Relaxed structures: I4/mcm Co2B(110) on Pnma MoO3(100)

2 cells of Co2B(110) on 2 of MoO3(100), with [1-1-1] along [001]; the film is strained by +2.6% and −4.9% in the plane and +1.3% along its normal. The learned potential PET-MAD placed the film on the substrate, for up to three pairs of terminations. DFT then relaxed up to 6 Å on each side of the interface, with the rest of the substrate held and the rest of the film rigid, and the same atoms of each slab alone.

The interface (16 B, 32 Co, 12 Mo and 36 O atoms), relaxed in r2SCAN+rVV10:
96
Lattice="0 3.9015 0 -7.3737 0 0 0 0 48" pbc="T T F"
O -6.455 0.112 6.873
O -2.768 0.112 6.873
Mo -6.454 0.282 8.53
Mo -2.768 0.282 8.53
O -6.456 2.015 8.746
O -2.769 2.015 8.746
O -4.612 3.886 9.071
O -0.925 3.886 9.071
O -6.456 0.001 10.908
O -2.769 0.001 10.908
O -4.614 1.88 11.207
O -0.927 1.88 11.207
Mo -4.61 3.609 11.435
Mo -0.923 3.609 11.435
O -4.609 3.767 13.1
O -0.922 3.767 13.1
O -6.452 1.817 13.695
O -2.765 1.817 13.695
Mo -6.452 1.651 15.361
Mo -2.765 1.651 15.361
O -6.452 3.819 15.583
O -2.765 3.819 15.583
O -4.609 1.95 15.891
O -0.922 1.95 15.891
O -6.452 1.951 17.712
O -2.765 1.951 17.712
O -4.609 0.082 18.02
O -0.922 0.082 18.02
Mo -4.609 2.25 18.242
Mo -0.922 2.25 18.242
O -4.609 2.085 19.908
O -0.922 2.085 19.908
O -6.452 0.134 20.503
O -2.765 0.134 20.503
Mo -6.449 0.28 22.165
Mo -2.767 0.286 22.166
O -6.45 2.031 22.381
O -2.765 2.034 22.377
O -4.608 0.014 22.753
O -0.92 0.016 22.76
O -6.441 0.036 24.494
O -2.777 0.039 24.474
O -0.927 1.912 24.938
O -4.606 1.908 24.957
Mo -4.604 3.686 24.977
Mo -0.92 3.703 24.957
O -4.578 3.83 26.805
O -0.935 3.829 26.795
Co -3.97 0.933 28.291
Co -1.584 0.916 28.26
Co -5.248 2.864 28.296
Co -0.249 2.879 28.273
Co -6.452 0.971 29.398
Co -2.758 2.819 29.401
B -2.785 0.892 30.017
B -0.92 1.895 29.976
B -6.426 2.899 30.028
B -4.602 3.849 29.989
Co -4.606 1.897 30.615
Co -0.919 3.848 30.581
Co -7.093 1.895 31.753
Co -2.119 1.897 31.752
Co -3.403 3.836 31.753
Co -5.806 3.858 31.754
Co -4.605 1.896 32.929
Co -0.918 3.847 32.92
B -2.761 0.921 33.512
B -0.918 1.896 33.512
B -6.448 2.872 33.512
B -4.605 3.847 33.512
Co -6.448 0.921 34.086
Co -2.761 2.872 34.086
Co -3.984 0.91 35.272
Co -1.539 0.931 35.272
Co -5.226 2.882 35.272
Co -0.297 2.861 35.272
Co -6.448 0.921 36.457
Co -2.761 2.872 36.457
B -2.761 0.921 37.031
B -0.918 1.896 37.031
B -6.448 2.872 37.031
B -4.605 3.847 37.031
Co -4.605 1.896 37.605
Co -0.918 3.847 37.605
Co -7.069 1.907 38.791
Co -2.14 1.886 38.791
Co -5.827 3.837 38.791
Co -3.383 3.857 38.791
Co -4.605 1.896 39.976
Co -0.918 3.847 39.976
B -2.761 0.921 40.55
B -0.918 1.896 40.55
B -6.448 2.872 40.55
B -4.605 3.847 40.55
Co -6.448 0.921 41.124
Co -2.761 2.872 41.124

The strained slab of I4/mcm Co2B(110) alone (16 B and 32 Co atoms), relaxed in r2SCAN+rVV10:
48
Lattice="0 3.9015 0 -7.3737 0 0 0 0 25.92" pbc="T T F"
Co -3.97 0.945 6.612
Co -1.552 0.898 6.612
Co -5.238 2.849 6.612
Co -0.283 2.896 6.612
Co -6.448 0.921 7.573
Co -2.761 2.872 7.573
B -2.762 0.921 8.317
B -0.916 1.898 8.276
B -6.449 2.872 8.317
B -4.603 3.849 8.276
Co -4.604 1.898 8.882
Co -0.918 3.848 8.882
Co -7.092 1.895 10.031
Co -2.115 1.899 10.03
Co -5.802 3.85 10.03
Co -3.406 3.846 10.031
Co -4.604 1.897 11.213
Co -0.917 3.848 11.213
B -2.76 0.922 11.793
B -0.916 1.897 11.793
B -6.447 2.872 11.793
B -4.603 3.848 11.793
Co -6.447 0.922 12.367
Co -2.76 2.872 12.367
Co -3.982 0.911 13.553
Co -1.538 0.932 13.553
Co -5.224 2.883 13.553
Co -0.295 2.862 13.553
Co -6.447 0.922 14.738
Co -2.76 2.872 14.738
B -2.76 0.922 15.312
B -0.916 1.897 15.312
B -6.447 2.872 15.312
B -4.603 3.848 15.312
Co -4.603 1.897 15.886
Co -0.917 3.848 15.886
Co -7.068 1.908 17.072
Co -2.139 1.887 17.072
Co -5.826 3.837 17.072
Co -3.381 3.858 17.072
Co -4.603 1.897 18.257
Co -0.916 3.848 18.257
B -2.76 0.922 18.831
B -0.916 1.897 18.831
B -6.447 2.872 18.831
B -4.603 3.848 18.831
Co -6.447 0.922 19.405
Co -2.76 2.872 19.405

The interface (16 B, 32 Co, 12 Mo and 36 O atoms), relaxed in r2SCAN+rVV10:
96
Lattice="0 3.9015 0 -7.3737 0 0 0 0 48" pbc="T T F"
O -6.455 0.112 6.758
O -2.768 0.112 6.758
Mo -6.454 0.282 8.414
Mo -2.768 0.282 8.414
O -6.456 2.015 8.63
O -2.769 2.015 8.63
O -4.612 3.886 8.955
O -0.925 3.886 8.955
O -6.456 0.001 10.792
O -2.769 0.001 10.792
O -4.614 1.88 11.092
O -0.927 1.88 11.092
Mo -4.61 3.609 11.319
Mo -0.923 3.609 11.319
O -4.609 3.767 12.984
O -0.922 3.767 12.984
O -6.452 1.817 13.579
O -2.765 1.817 13.579
Mo -6.452 1.651 15.245
Mo -2.765 1.651 15.245
O -6.452 3.819 15.468
O -2.765 3.819 15.468
O -4.609 1.95 15.776
O -0.922 1.95 15.776
O -6.452 1.951 17.596
O -2.765 1.951 17.596
O -4.609 0.082 17.904
O -0.922 0.082 17.904
Mo -4.609 2.25 18.127
Mo -0.922 2.25 18.127
O -4.609 2.085 19.793
O -0.922 2.085 19.793
O -6.452 0.134 20.387
O -2.765 0.134 20.387
Mo -6.446 0.289 22.049
Mo -2.768 0.288 22.049
O -6.459 2.033 22.262
O -2.755 2.033 22.263
O -4.607 3.899 22.587
O -0.921 0.036 22.659
O -6.429 0.001 24.378
O -2.783 0.004 24.382
O -4.604 1.807 24.683
O -0.918 1.959 24.777
Mo -4.609 3.545 24.869
Mo -0.923 3.713 24.868
O -0.913 0.125 26.59
O -4.61 3.538 26.609
Co -0.913 0.783 28.31
Co -4.623 2.939 28.343
B -2.777 1.853 28.949
B -4.562 0.981 29.011
B -0.98 2.74 29.021
B -6.444 3.811 28.966
Co -6.458 1.86 29.481
Co -2.768 3.803 29.54
Co -1.572 1.829 30.719
Co -3.97 1.888 30.721
Co -5.251 3.819 30.691
Co -0.293 3.804 30.672
Co -6.457 1.859 31.83
Co -2.77 3.809 31.858
B -4.627 0.884 32.442
B -0.913 2.83 32.434
B -6.457 3.809 32.449
B -2.77 1.858 32.473
Co -0.919 0.878 33.043
Co -4.618 2.835 33.047
Co -5.836 0.871 34.204
Co -3.391 0.892 34.204
Co -7.078 2.843 34.204
Co -2.149 2.822 34.204
Co -0.927 0.881 35.389
Co -4.614 2.832 35.389
B -4.614 0.881 35.963
B -2.77 1.857 35.963
B -0.927 2.832 35.963
B -6.457 3.807 35.963
Co -6.457 1.857 36.537
Co -2.77 3.807 36.537
Co -3.992 1.846 37.723
Co -1.548 1.867 37.723
Co -5.235 3.818 37.723
Co -0.306 3.797 37.723
Co -6.457 1.857 38.908
Co -2.77 3.807 38.908
B -4.614 0.881 39.482
B -2.77 1.857 39.482
B -0.927 2.832 39.482
B -6.457 3.807 39.482
Co -0.927 0.881 40.056
Co -4.614 2.832 40.056
Co -5.836 0.871 41.242
Co -3.391 0.892 41.242
Co -7.078 2.843 41.242
Co -2.149 2.822 41.242

The strained slab of I4/mcm Co2B(110) alone (16 B and 32 Co atoms), relaxed in r2SCAN+rVV10:
48
Lattice="0 3.9015 0 -7.3737 0 0 0 0 25.92" pbc="T T F"
Co -0.885 0.824 6.58
Co -4.572 2.775 6.581
B -4.707 0.842 7.142
B -2.683 1.913 7.113
B -1.019 2.793 7.142
B -6.37 3.863 7.114
Co -6.483 1.914 7.648
Co -2.797 3.865 7.648
Co -1.563 1.844 8.881
Co -3.962 1.856 8.856
Co -5.25 3.795 8.881
Co -0.275 3.806 8.856
Co -6.463 1.852 10.005
Co -2.776 3.803 10.005
B -4.612 0.879 10.612
B -2.776 1.851 10.626
B -0.925 2.83 10.612
B -6.463 3.802 10.627
Co -0.932 0.875 11.202
Co -4.618 2.826 11.201
Co -5.835 0.867 12.367
Co -3.39 0.888 12.367
Co -7.077 2.839 12.367
Co -2.148 2.818 12.367
Co -0.926 0.877 13.553
Co -4.613 2.828 13.553
B -4.613 0.877 14.127
B -2.769 1.853 14.127
B -0.926 2.828 14.127
B -6.456 3.804 14.127
Co -6.456 1.853 14.701
Co -2.769 3.804 14.701
Co -3.992 1.842 15.886
Co -1.547 1.863 15.886
Co -5.234 3.814 15.886
Co -0.305 3.793 15.886
Co -6.456 1.853 17.072
Co -2.769 3.804 17.072
B -4.613 0.877 17.645
B -2.769 1.853 17.645
B -0.926 2.828 17.645
B -6.456 3.804 17.645
Co -0.926 0.877 18.219
Co -4.613 2.828 18.219
Co -5.835 0.867 19.405
Co -3.39 0.888 19.405
Co -7.077 2.839 19.405
Co -2.148 2.818 19.405
